Relaxed structures: P3m1 CuScS2(11-20) on Ibam SiSe2(100)

3 cells of CuScS2(11-20) on 2 of SiSe2(100), with [0001] along [001]; the film is strained by −0.4% and −2.2% in the plane and +1.1% along its normal. The learned potential PET-MAD placed the film on the substrate, for up to three pairs of terminations. DFT then relaxed up to 6 Å on each side of the interface, with the rest of the substrate held and the rest of the film rigid, and the same atoms of each slab alone.

The interface (36 Cu, 72 S, 36 Sc, 48 Se and 24 Si atoms), relaxed in r2SCAN+rVV10:
216
Lattice="5.8508 0 0 0 19.283 0 0 0 56" pbc="T T F"
Se 0.01 3.614 7.298
Se 2.932 6.03 7.316
Se 0.01 13.256 7.298
Se 2.932 15.672 7.316
Si 1.473 4.811 8.572
Si 4.398 4.814 8.57
Si 1.473 14.452 8.572
Si 4.398 14.456 8.57
Se 2.938 3.582 9.816
Se 0.011 6.028 9.83
Se 2.938 13.224 9.816
Se 0.011 15.669 9.83
Se 5.849 1.191 10.368
Se 2.924 8.455 10.364
Se 5.849 10.833 10.368
Se 2.924 18.096 10.364
Si 1.462 0.001 11.651
Si 4.387 0 11.652
Si 1.462 9.642 11.651
Si 4.387 9.641 11.652
Se 2.925 1.196 12.928
Se 0 8.445 12.928
Se 2.925 10.838 12.928
Se 0 18.087 12.928
Se 0 3.625 13.367
Se 2.925 6.017 13.367
Se 0 13.266 13.367
Se 2.925 15.659 13.367
Si 1.463 4.821 14.649
Si 4.388 4.821 14.649
Si 1.463 14.462 14.649
Si 4.388 14.462 14.649
Se 2.925 3.625 15.932
Se 0 6.017 15.932
Se 2.925 13.266 15.932
Se 0 15.659 15.932
Se 0 1.196 16.37
Se 2.925 8.445 16.37
Se 0 10.838 16.37
Se 2.925 18.087 16.37
Si 1.463 0 17.653
Si 4.388 0 17.653
Si 1.463 9.642 17.653
Si 4.388 9.642 17.653
Se 2.925 1.196 18.936
Se 0 8.445 18.936
Se 2.925 10.838 18.936
Se 0 18.087 18.936
Se 0 3.625 19.374
Se 2.925 6.017 19.374
Se 0 13.266 19.374
Se 2.925 15.659 19.374
Si 1.46 14.465 20.634
Si 4.386 14.461 20.633
Si 1.462 4.824 20.659
Si 4.389 4.823 20.659
Se 2.925 3.633 21.937
Se 0 6.015 21.941
Se 2.923 13.234 21.871
Se 5.844 15.698 21.863
Se 2.864 16.965 23.21
Se 0.025 12.098 23.356
Se 2.88 9.616 23.452
Se 0 0.079 23.626
Si 4.359 10.922 24.57
Si 4.353 17.968 24.601
Si 1.462 10.91 24.68
Si 1.418 17.93 24.695
Se 5.769 16.455 25.641
Se 2.945 12.313 25.752
Se 5.794 9.659 25.861
Se 2.91 19.057 26.018
S 3.094 15.484 27.642
S 3.105 2.693 27.689
S 3.086 9.007 27.682
S 5.769 13.151 27.742
S 5.786 0.344 27.783
S 5.751 6.689 27.782
Sc 4.34 11.103 28.058
Sc 4.366 17.553 28.061
Sc 4.357 4.704 28.179
Cu 1.068 14.968 28.304
Cu 1.103 2.129 28.38
Cu 1.062 8.499 28.352
Sc 4.316 1.489 29.588
Sc 4.31 7.911 29.597
Cu 0.746 12.205 29.625
Sc 4.308 14.335 29.552
Cu 0.76 18.634 29.642
Cu 0.753 5.8 29.683
S 0.035 9.996 29.718
S 0.044 16.427 29.709
S 0.051 3.585 29.752
S 2.971 5.764 29.829
S 2.977 12.18 29.764
S 2.989 18.616 29.774
S 5.838 0.365 31.589
Cu 0.804 2.493 31.639
S 3.03 2.511 31.583
S 5.839 6.804 31.611
Cu 0.795 8.946 31.621
S 3.024 8.94 31.58
Sc 4.337 11.091 31.642
S 5.839 13.221 31.582
Cu 0.795 15.365 31.615
S 3.029 15.358 31.563
Sc 4.335 17.507 31.643
Sc 4.346 4.658 31.678
Sc 4.325 1.447 33.475
S 0.002 3.589 33.475
Cu 0.776 5.744 33.474
S 3.006 5.725 33.473
Sc 4.325 7.875 33.475
S 0.002 10.017 33.475
Cu 0.776 12.171 33.474
S 3.006 12.152 33.473
Sc 4.325 14.303 33.475
S 0.002 16.444 33.475
Cu 0.776 18.599 33.474
S 3.006 18.58 33.473
S 0.002 0.375 35.357
Cu 0.776 2.53 35.356
S 3.006 2.511 35.356
Sc 4.325 4.661 35.357
S 0.002 6.803 35.357
S 3.006 8.939 35.356
Cu 0.776 8.958 35.356
Sc 4.325 11.089 35.357
S 0.002 13.23 35.357
Cu 0.776 15.385 35.356
S 3.006 15.366 35.356
Sc 4.325 17.517 35.357
Sc 4.325 1.447 37.24
S 0.002 3.589 37.24
Cu 0.776 5.744 37.239
S 3.006 5.725 37.238
Sc 4.325 7.875 37.24
S 0.002 10.017 37.24
Cu 0.776 12.171 37.239
S 3.006 12.152 37.238
Sc 4.325 14.303 37.24
S 0.002 16.444 37.24
Cu 0.776 18.599 37.239
S 3.006 18.58 37.238
S 0.002 0.375 39.122
Cu 0.776 2.53 39.122
S 3.006 2.511 39.121
Sc 4.325 4.661 39.122
S 0.002 6.803 39.122
S 3.006 8.939 39.121
Cu 0.776 8.958 39.122
Sc 4.325 11.089 39.122
S 0.002 13.23 39.122
Cu 0.776 15.385 39.122
S 3.006 15.366 39.121
Sc 4.325 17.517 39.122
Sc 4.325 1.447 41.005
S 0.002 3.589 41.005
Cu 0.776 5.744 41.004
S 3.006 5.725 41.003
Sc 4.325 7.875 41.005
S 0.002 10.017 41.005
Cu 0.776 12.171 41.004
S 3.006 12.152 41.003
Sc 4.325 14.303 41.005
S 0.002 16.444 41.005
Cu 0.776 18.599 41.004
S 3.006 18.58 41.003
S 0.002 0.375 42.887
Cu 0.776 2.53 42.887
S 3.006 2.511 42.886
Sc 4.325 4.661 42.887
S 0.002 6.803 42.887
S 3.006 8.939 42.886
Cu 0.776 8.958 42.887
Sc 4.325 11.089 42.887
S 0.002 13.23 42.887
Cu 0.776 15.385 42.887
S 3.006 15.366 42.886
Sc 4.325 17.517 42.887
Sc 4.334 1.448 44.703
Cu 0.808 5.724 44.742
Sc 4.334 7.876 44.703
Cu 0.808 12.152 44.742
Sc 4.334 14.304 44.703
Cu 0.808 18.579 44.742
S 5.823 3.588 44.755
S 3.036 5.722 44.786
S 5.823 10.016 44.755
S 3.036 12.15 44.786
S 5.823 16.444 44.755
S 3.036 18.577 44.786
S 0.04 0.359 46.649
S 2.964 2.566 46.551
S 0.04 6.787 46.649
S 2.964 8.994 46.551
S 0.04 13.214 46.649
S 2.964 15.421 46.551
Cu 0.736 2.6 46.7
Cu 0.736 9.028 46.7
Cu 0.736 15.456 46.7
Sc 4.284 4.714 46.834
Sc 4.284 11.142 46.834
Sc 4.284 17.57 46.834
Cu 1.089 5.283 48.01
Cu 1.089 11.711 48.01
Cu 1.089 18.138 48.01
Sc 4.328 1.486 48.218
Sc 4.328 7.914 48.218
Sc 4.328 14.342 48.218
S 5.723 3.497 48.607
S 5.723 9.925 48.607
S 5.723 16.352 48.607
S 3.082 5.891 48.708
S 3.082 12.319 48.708
S 3.082 18.747 48.708

The strained slab of P3m1 CuScS2(11-20) alone (36 Cu, 72 S and 36 Sc atoms), relaxed in r2SCAN+rVV10:
144
Lattice="5.8508 0 0 0 19.283 0 0 0 34.56" pbc="T T F"
S 3.083 2.667 6.764
S 3.084 9.094 6.765
S 3.083 15.522 6.765
S 5.729 0.279 6.859
S 5.73 6.707 6.859
S 5.729 13.134 6.858
Sc 4.342 4.69 7.245
Sc 4.342 11.117 7.246
Sc 4.342 17.545 7.246
Cu 1.082 2.054 7.441
Cu 1.082 8.482 7.441
Cu 1.081 14.909 7.441
Sc 4.289 1.491 8.645
Sc 4.29 7.918 8.647
Sc 4.289 14.346 8.646
S 0.047 3.563 8.812
Cu 0.742 5.795 8.752
S 0.047 9.991 8.812
Cu 0.742 12.225 8.751
S 0.046 16.418 8.812
Cu 0.742 18.651 8.752
S 2.966 5.759 8.907
S 2.966 12.186 8.907
S 2.966 18.614 8.907
S 5.835 0.365 10.699
Cu 0.8 2.502 10.724
S 3.031 2.502 10.677
S 5.835 6.792 10.699
Cu 0.8 8.93 10.723
S 3.031 8.93 10.677
S 5.835 13.22 10.699
Cu 0.8 15.357 10.724
S 3.031 15.357 10.677
Sc 4.345 4.651 10.762
Sc 4.345 11.079 10.762
Sc 4.345 17.507 10.762
Sc 4.327 1.44 12.575
S 0.004 3.581 12.575
Cu 0.779 5.736 12.574
S 3.008 5.717 12.573
Sc 4.327 7.867 12.575
S 0.004 10.009 12.575
S 3.008 12.145 12.573
Cu 0.779 12.164 12.574
Sc 4.327 14.295 12.575
S 0.004 16.437 12.575
Cu 0.779 18.591 12.574
S 3.008 18.573 12.573
S 0.004 0.367 14.458
Cu 0.779 2.522 14.457
S 3.008 2.503 14.456
Sc 4.327 4.654 14.457
S 0.004 6.795 14.458
S 3.008 8.931 14.456
Cu 0.779 8.95 14.457
Sc 4.327 11.081 14.457
S 0.004 13.223 14.458
Cu 0.779 15.378 14.457
S 3.008 15.359 14.456
Sc 4.327 17.509 14.457
Sc 4.327 1.44 16.34
S 0.004 3.581 16.34
Cu 0.779 5.736 16.339
S 3.008 5.717 16.338
Sc 4.327 7.867 16.34
S 0.004 10.009 16.34
S 3.008 12.145 16.338
Cu 0.779 12.164 16.339
Sc 4.327 14.295 16.34
S 0.004 16.437 16.34
Cu 0.779 18.591 16.339
S 3.008 18.573 16.338
S 0.004 0.367 18.223
Cu 0.779 2.522 18.222
S 3.008 2.503 18.221
Sc 4.327 4.654 18.223
S 0.004 6.795 18.223
S 3.008 8.931 18.221
Cu 0.779 8.95 18.222
Sc 4.327 11.081 18.223
S 0.004 13.223 18.223
Cu 0.779 15.378 18.222
S 3.008 15.359 18.221
Sc 4.327 17.509 18.223
Sc 4.327 1.44 20.105
S 0.004 3.581 20.105
Cu 0.779 5.736 20.104
S 3.008 5.717 20.104
Sc 4.327 7.867 20.105
S 0.004 10.009 20.105
S 3.008 12.145 20.104
Cu 0.779 12.164 20.104
Sc 4.327 14.295 20.105
S 0.004 16.437 20.105
Cu 0.779 18.591 20.104
S 3.008 18.573 20.104
S 0.004 0.367 21.988
Cu 0.779 2.522 21.987
S 3.008 2.503 21.986
Sc 4.327 4.654 21.988
S 0.004 6.795 21.988
S 3.008 8.931 21.986
Cu 0.779 8.95 21.987
Sc 4.327 11.081 21.988
S 0.004 13.223 21.988
Cu 0.779 15.378 21.987
S 3.008 15.359 21.986
Sc 4.327 17.509 21.988
Sc 4.336 1.441 23.803
Cu 0.81 5.716 23.842
Sc 4.336 7.868 23.803
Cu 0.81 12.144 23.842
Sc 4.336 14.296 23.803
Cu 0.81 18.572 23.842
S 5.825 3.581 23.856
S 3.038 5.714 23.886
S 5.825 10.008 23.856
S 3.038 12.142 23.886
S 5.825 16.436 23.856
S 3.038 18.57 23.886
S 0.042 0.351 25.75
S 2.966 2.558 25.651
S 0.042 6.779 25.75
S 2.966 8.986 25.651
S 0.042 13.207 25.75
S 2.966 15.414 25.651
Cu 0.739 2.593 25.801
Cu 0.739 9.02 25.801
Cu 0.739 15.448 25.801
Sc 4.286 4.707 25.934
Sc 4.286 11.134 25.934
Sc 4.286 17.562 25.934
Cu 1.092 5.275 27.11
Cu 1.092 11.703 27.11
Cu 1.092 18.131 27.11
Sc 4.33 1.479 27.318
Sc 4.33 7.906 27.318
Sc 4.33 14.334 27.318
S 5.725 3.489 27.707
S 5.725 9.917 27.707
S 5.725 16.345 27.707
S 3.084 5.884 27.808
S 3.084 12.312 27.808
S 3.084 18.739 27.808
